Relaxed structures: Fm-3m NaBr(100) on Ia-3d Y3Al5O12(100)

8 cells of NaBr(100) on 1 of Y3Al5O12(100), with [010] along [001]; the film is strained by +1.7% and +1.7% in the plane and −0.4% along its normal. The learned potential PET-MAD placed the film on the substrate, for up to three pairs of terminations. DFT then relaxed up to 6 Å on each side of the interface, with the rest of the substrate held and the rest of the film rigid, and the same atoms of each slab alone.

The interface (70 Al, 56 Br, 56 Na, 168 O and 42 Y atoms), relaxed in r2SCAN+rVV10:
392
Lattice="11.9803 0 0 0 11.9803 0 0 0 56" pbc="T T F"
O 3.439 8.163 7.443
Y 3.051 6.218 7.724
O 6.467 0.231 7.983
O 0.71 5.678 8.03
O 5.258 6.114 8.09
Al 8.243 7.058 8.099
O 7.055 8.278 8.363
O 9.736 7.795 8.538
O 8.181 5.45 8.641
O 1.259 9.338 8.624
O 10.672 3.393 8.688
O 4.756 2.677 8.785
O 2.216 1.452 8.937
Al 3.095 9.035 8.922
O 3.797 10.694 9.035
Al 6.03 1.472 9.052
Y 6.052 10.543 9.12
Al 11.917 4.566 9.164
Al 5.759 7.373 9.199
Y 0.175 7.465 9.185
Y 5.931 4.468 9.303
Y 0.064 1.6 9.374
Al 9.174 2.773 9.445
Al 3.051 2.941 9.448
O 7.38 2.679 9.47
O 9.759 1.133 9.611
O 3.469 4.728 9.563
Al 9.351 9.175 9.614
O 8.444 10.629 9.648
O 2.385 7.197 9.661
O 1.111 3.478 9.931
O 4.723 8.543 9.936
Al 0.687 10.15 10.007
O 11.034 9.409 10.138
O 11.26 5.708 10.401
Y 3.119 0.079 10.511
O 5.476 0.472 10.465
O 6.52 6.376 10.506
O 0.582 11.776 10.48
Al 2.938 5.939 10.74
Al 9.02 11.941 10.66
Y 8.964 5.95 10.757
O 2.216 9.74 11.024
O 3.353 2.392 11.14
O 9.313 3.623 11.062
O 8.681 8.306 11.063
O 5.647 4.16 11.637
O 6.375 10.197 11.632
O 11.594 1.82 11.686
O 0.379 7.727 11.72
O 7.821 0.639 11.841
O 1.749 5.366 11.917
O 4.16 6.527 11.886
O 10.181 11.38 11.911
Y 4.468 9.026 12.148
Al 5.993 0 12.196
Al 5.955 6.003 12.241
Al 11.968 5.985 12.248
Al 7.481 8.982 12.247
Al 0 0.039 12.288
Y 1.491 2.988 12.291
Al 4.508 2.977 12.3
Y 7.472 2.958 12.31
Al 10.475 3.022 12.282
Y 10.499 8.947 12.389
Al 1.444 8.953 12.376
O 7.78 5.383 12.616
O 10.187 6.591 12.637
O 4.196 11.361 12.581
O 1.763 0.623 12.66
O 5.641 1.784 12.921
O 11.581 4.232 12.881
O 6.319 7.794 12.86
O 0.322 10.181 12.94
O 9.354 2.389 13.474
O 3.363 3.601 13.474
O 2.627 8.379 13.474
O 8.617 9.591 13.474
Al 2.995 0 13.759
Y 8.985 0 13.759
Y 2.995 5.99 13.759
Al 8.985 5.99 13.759
O 11.374 0.368 14.044
O 5.384 5.622 14.044
O 0.606 6.359 14.044
O 6.596 11.612 14.044
O 1.213 2.627 14.65
O 7.203 3.363 14.65
O 10.768 8.617 14.65
O 4.777 9.354 14.65
O 3.601 1.213 14.888
O 9.591 4.777 14.888
O 8.379 7.203 14.888
O 2.389 10.768 14.888
Al 0 1.498 15.256
Y 5.99 1.498 15.256
Al 2.995 2.995 15.256
Al 8.985 2.995 15.256
Y 0 4.493 15.256
Al 5.99 4.493 15.256
Al 0 7.488 15.256
Y 5.99 7.488 15.256
Al 2.995 8.985 15.256
Al 8.985 8.985 15.256
Y 0 10.483 15.256
Al 5.99 10.483 15.256
O 8.379 1.213 15.625
O 2.389 4.777 15.625
O 3.601 7.203 15.625
O 9.591 10.768 15.625
O 10.768 2.627 15.862
O 4.777 3.363 15.862
O 1.213 8.617 15.862
O 7.203 9.354 15.862
O 0.606 0.368 16.469
O 6.596 5.622 16.469
O 11.374 6.359 16.469
O 5.384 11.612 16.469
Y 2.995 0 16.754
Al 8.985 0 16.754
Al 2.995 5.99 16.754
Y 8.985 5.99 16.754
O 2.627 2.389 17.039
O 8.617 3.601 17.039
O 9.354 8.379 17.039
O 3.363 9.591 17.039
O 6.359 1.782 17.645
O 0.368 4.208 17.645
O 5.622 7.772 17.645
O 11.612 10.198 17.645
O 10.198 0.606 17.883
O 4.208 5.384 17.883
O 1.782 6.596 17.883
O 7.772 11.374 17.883
Al 0 0 18.251
Al 5.99 0 18.251
Al 1.498 2.995 18.251
Y 4.493 2.995 18.251
Al 7.488 2.995 18.251
Y 10.483 2.995 18.251
Al 0 5.99 18.251
Al 5.99 5.99 18.251
Y 1.498 8.985 18.251
Al 4.493 8.985 18.251
Y 7.488 8.985 18.251
Al 10.483 8.985 18.251
O 4.208 0.606 18.62
O 10.198 5.384 18.62
O 7.772 6.596 18.62
O 1.782 11.374 18.62
O 0.368 1.782 18.857
O 6.359 4.208 18.857
O 11.612 7.772 18.857
O 5.622 10.198 18.857
O 8.617 2.389 19.464
O 2.627 3.601 19.464
O 3.363 8.379 19.464
O 9.354 9.591 19.464
Al 2.995 0 19.749
Y 8.985 0 19.749
Y 2.995 5.99 19.749
Al 8.985 5.99 19.749
O 6.596 0.368 20.034
O 0.606 5.622 20.034
O 5.384 6.359 20.034
O 11.374 11.612 20.034
O 4.777 2.627 20.641
O 10.768 3.363 20.641
O 7.203 8.617 20.641
O 1.213 9.354 20.641
O 2.389 1.213 20.878
O 8.379 4.777 20.878
O 9.591 7.203 20.878
O 3.601 10.768 20.878
Y 0 1.498 21.247
Al 5.99 1.498 21.247
Al 2.995 2.995 21.247
Al 8.985 2.995 21.247
Al 0 4.493 21.247
Y 5.99 4.493 21.247
Y 0 7.488 21.247
Al 5.99 7.488 21.247
Al 2.995 8.985 21.247
Al 8.985 8.985 21.247
Al 0 10.483 21.247
Y 5.99 10.483 21.247
O 9.591 1.213 21.615
O 3.601 4.777 21.615
O 2.389 7.203 21.615
O 8.379 10.768 21.615
O 7.203 2.627 21.852
O 1.213 3.363 21.852
O 4.777 8.617 21.852
O 10.768 9.354 21.852
O 5.384 0.368 22.459
O 11.374 5.622 22.459
O 6.596 6.359 22.459
O 0.606 11.612 22.459
Y 2.995 0 22.744
Al 8.985 0 22.744
Al 2.995 5.99 22.744
Y 8.985 5.99 22.744
O 3.363 2.389 23.029
O 9.354 3.601 23.029
O 8.617 8.379 23.029
O 2.627 9.591 23.029
O 5.644 4.203 23.585
O 0.354 7.753 23.622
O 6.357 10.205 23.637
O 11.64 1.765 23.685
O 7.77 0.61 23.867
O 1.772 5.378 23.879
O 4.203 6.583 23.895
O 10.21 11.398 23.88
Y 1.519 3.05 24.193
Al 4.513 3.012 24.191
Y 7.475 2.995 24.202
Al 10.506 3.009 24.179
Al 1.483 8.966 24.198
Y 4.489 8.985 24.216
Al 0.041 11.914 24.225
Al 5.964 0.003 24.251
Al 0.024 5.979 24.271
Al 5.966 5.99 24.256
Al 7.495 8.998 24.26
Y 10.478 8.951 24.274
O 1.779 0.551 24.644
O 7.777 5.344 24.58
O 10.211 6.55 24.615
O 4.184 11.401 24.633
O 5.633 1.819 24.838
O 0.358 10.159 24.834
O 11.601 4.178 24.894
O 6.334 7.802 24.853
O 3.379 3.659 25.349
O 9.411 2.322 25.385
O 2.632 8.367 25.36
O 8.66 9.651 25.422
Al 8.977 5.94 25.727
Y 8.955 11.915 25.734
Al 2.982 11.961 25.873
O 5.43 5.604 26.027
Y 3.022 5.999 25.981
O 6.577 11.686 26.011
O 11.352 0.195 26.117
O 0.597 6.324 26.067
O 1.228 2.496 26.546
O 7.212 3.395 26.678
O 8.417 7.233 26.722
O 10.809 8.668 26.671
Al 11.727 1.709 26.755
O 4.675 9.64 26.791
O 3.653 1.279 26.867
O 2.263 10.731 26.914
Al 3.076 3.01 26.991
Al 9.014 2.975 27.032
O 9.485 4.751 26.952
Al 2.949 8.96 27.049
Y 5.894 1.594 27.205
Y 5.962 7.537 27.205
Al 6.03 4.579 27.34
Al 11.979 7.454 27.304
Al 8.933 8.996 27.313
Y 0.121 10.348 27.286
Al 6.07 10.557 27.288
Y 0.078 4.52 27.372
O 3.773 7.385 27.48
O 2.276 4.504 27.644
O 7.164 9.296 27.616
O 8.35 1.383 27.66
O 10.712 2.656 27.726
O 9.343 10.846 27.735
O 4.739 3.442 27.788
O 1.288 8.542 27.755
O 6.697 5.762 28.475
O 11.361 6.296 28.48
O 6.451 11.756 28.605
Al 8.242 11.9 28.607
Y 9.031 6.312 28.667
O 9.268 8.31 28.94
Na 3.386 4.03 29.718
Br 0.039 9.897 30.432
Na 0.166 6.548 30.637
Br 3.074 0.404 30.689
Br 0.063 3.48 30.66
Na 5.997 6.091 30.742
Br 6.278 3.035 30.751
Na 3.007 9.395 30.845
Na 5.835 0.056 30.852
Br 9.002 0.19 30.852
Br 5.973 9.089 30.883
Na 8.981 9.117 30.909
Br 3.034 6.496 30.966
Na 0.33 0.668 31.065
Na 9.136 3.113 31.123
Br 8.996 5.951 31.407
Na 3.063 0.389 33.739
Na 5.988 3.244 33.745
Br 6.047 0.234 33.805
Br 11.969 0.373 33.835
Br 3.038 3.312 33.833
Na 0.127 3.438 33.78
Br 6.026 6.228 33.849
Na 3.036 6.283 33.822
Br 0.028 6.409 33.774
Na 5.968 9.2 33.791
Br 9.05 9.295 33.811
Na 0.048 9.371 33.821
Br 2.973 9.373 33.809
Br 9.072 3.176 33.928
Na 8.977 0.248 33.969
Na 9.008 6.294 34.079
Na 0.036 0.308 36.786
Br 3.031 0.308 36.786
Na 6.026 0.308 36.786
Br 9.021 0.308 36.786
Br 0.036 3.304 36.786
Na 3.031 3.304 36.786
Br 6.026 3.304 36.786
Na 9.021 3.304 36.786
Na 0.036 6.298 36.786
Br 3.031 6.298 36.786
Na 6.026 6.298 36.786
Br 9.021 6.298 36.786
Br 0.036 9.294 36.786
Na 3.031 9.294 36.786
Br 6.026 9.294 36.786
Na 9.021 9.294 36.786
Br 0.036 0.308 39.718
Na 3.031 0.308 39.718
Br 6.026 0.308 39.718
Na 9.021 0.308 39.718
Na 0.036 3.304 39.718
Br 3.031 3.304 39.718
Na 6.026 3.304 39.718
Br 9.021 3.304 39.718
Br 0.036 6.298 39.718
Na 3.031 6.298 39.718
Br 6.026 6.298 39.718
Na 9.021 6.298 39.718
Na 0.036 9.294 39.718
Br 3.031 9.294 39.718
Na 6.026 9.294 39.718
Br 9.021 9.294 39.718
Na 0.036 0.308 42.65
Br 3.031 0.308 42.65
Na 6.026 0.308 42.65
Br 9.021 0.308 42.65
Br 0.036 3.304 42.65
Na 3.031 3.304 42.65
Br 6.026 3.304 42.65
Na 9.021 3.304 42.65
Na 0.036 6.298 42.65
Br 3.031 6.298 42.65
Na 6.026 6.298 42.65
Br 9.021 6.298 42.65
Br 0.036 9.294 42.65
Na 3.031 9.294 42.65
Br 6.026 9.294 42.65
Na 9.021 9.294 42.65
Br 0.038 0.307 45.568
Na 3.044 0.314 45.603
Br 6.028 0.307 45.568
Na 9.034 0.314 45.603
Na 0.049 3.309 45.603
Br 3.033 3.302 45.568
Na 6.039 3.309 45.603
Br 9.023 3.302 45.568
Br 0.038 6.297 45.568
Na 3.044 6.304 45.603
Br 6.028 6.297 45.568
Na 9.034 6.304 45.603
Na 0.049 9.299 45.603
Br 3.033 9.292 45.568
Na 6.039 9.299 45.603
Br 9.023 9.292 45.568
Na 0.041 0.309 48.451
Na 6.031 0.309 48.451
Na 3.036 3.304 48.451
Na 9.026 3.304 48.451
Na 0.041 6.299 48.451
Na 6.031 6.299 48.451
Na 3.036 9.294 48.451
Na 9.026 9.294 48.451
Br 3.035 0.306 48.573
Br 9.025 0.306 48.573
Br 0.04 3.301 48.573
Br 6.03 3.301 48.573
Br 3.035 6.296 48.573
Br 9.025 6.296 48.573
Br 0.04 9.291 48.573
Br 6.03 9.291 48.573

The strained slab of Fm-3m NaBr(100) alone (56 Br and 56 Na atoms), relaxed in r2SCAN+rVV10:
112
Lattice="11.9803 0 0 0 11.9803 0 0 0 30.72" pbc="T T F"
Br 3.02 0.294 6.51
Br 9.011 0.296 6.513
Br 0.03 3.291 6.509
Br 6.017 3.29 6.505
Br 3.018 6.291 6.512
Br 9.014 6.286 6.522
Br 0.025 9.284 6.519
Br 6.016 9.281 6.509
Na 0.034 0.302 6.633
Na 6.013 0.286 6.633
Na 3.026 3.285 6.635
Na 9.011 3.287 6.636
Na 0.025 6.292 6.634
Na 6.008 6.278 6.633
Na 3.026 9.276 6.634
Na 9.015 9.285 6.635
Br 0.024 0.294 9.509
Na 3.017 0.297 9.474
Br 6.013 0.296 9.508
Na 9.009 0.297 9.472
Na 0.025 3.29 9.468
Br 3.02 3.288 9.508
Na 6.015 3.291 9.472
Br 9.007 3.289 9.511
Br 0.026 6.285 9.51
Na 3.019 6.287 9.473
Br 6.01 6.286 9.509
Na 9.008 6.283 9.476
Na 0.023 9.28 9.469
Br 3.018 9.279 9.508
Na 6.016 9.279 9.47
Br 9.009 9.282 9.51
Na 0.02 0.296 12.428
Br 3.015 0.296 12.428
Na 6.01 0.296 12.428
Br 9.005 0.296 12.428
Br 0.02 3.291 12.428
Na 3.015 3.291 12.428
Br 6.01 3.291 12.428
Na 9.005 3.291 12.428
Na 0.02 6.286 12.428
Br 3.015 6.286 12.428
Na 6.01 6.286 12.428
Br 9.005 6.286 12.428
Br 0.02 9.281 12.428
Na 3.015 9.281 12.428
Br 6.01 9.281 12.428
Na 9.005 9.281 12.428
Br 0.02 0.296 15.36
Na 3.015 0.296 15.36
Br 6.01 0.296 15.36
Na 9.005 0.296 15.36
Na 0.02 3.291 15.36
Br 3.015 3.291 15.36
Na 6.01 3.291 15.36
Br 9.005 3.291 15.36
Br 0.02 6.286 15.36
Na 3.015 6.286 15.36
Br 6.01 6.286 15.36
Na 9.005 6.286 15.36
Na 0.02 9.281 15.36
Br 3.015 9.281 15.36
Na 6.01 9.281 15.36
Br 9.005 9.281 15.36
Na 0.02 0.296 18.292
Br 3.015 0.296 18.292
Na 6.01 0.296 18.292
Br 9.005 0.296 18.292
Br 0.02 3.291 18.292
Na 3.015 3.291 18.292
Br 6.01 3.291 18.292
Na 9.005 3.291 18.292
Na 0.02 6.286 18.292
Br 3.015 6.286 18.292
Na 6.01 6.286 18.292
Br 9.005 6.286 18.292
Br 0.02 9.281 18.292
Na 3.015 9.281 18.292
Br 6.01 9.281 18.292
Na 9.005 9.281 18.292
Br 0.021 0.295 21.21
Na 3.027 0.302 21.245
Br 6.011 0.295 21.21
Na 9.018 0.302 21.245
Na 0.032 3.297 21.245
Br 3.016 3.29 21.21
Na 6.023 3.297 21.245
Br 9.007 3.29 21.21
Br 0.021 6.285 21.21
Na 3.027 6.292 21.245
Br 6.011 6.285 21.21
Na 9.018 6.292 21.245
Na 0.032 9.287 21.245
Br 3.016 9.28 21.21
Na 6.023 9.287 21.245
Br 9.007 9.28 21.21
Na 0.025 0.296 24.093
Na 6.015 0.296 24.093
Na 3.02 3.292 24.093
Na 9.01 3.292 24.093
Na 0.025 6.287 24.093
Na 6.015 6.287 24.093
Na 3.02 9.282 24.093
Na 9.01 9.282 24.093
Br 3.019 0.294 24.215
Br 9.009 0.294 24.215
Br 0.024 3.289 24.215
Br 6.014 3.289 24.215
Br 3.019 6.284 24.215
Br 9.009 6.284 24.215
Br 0.024 9.279 24.215
Br 6.014 9.279 24.215
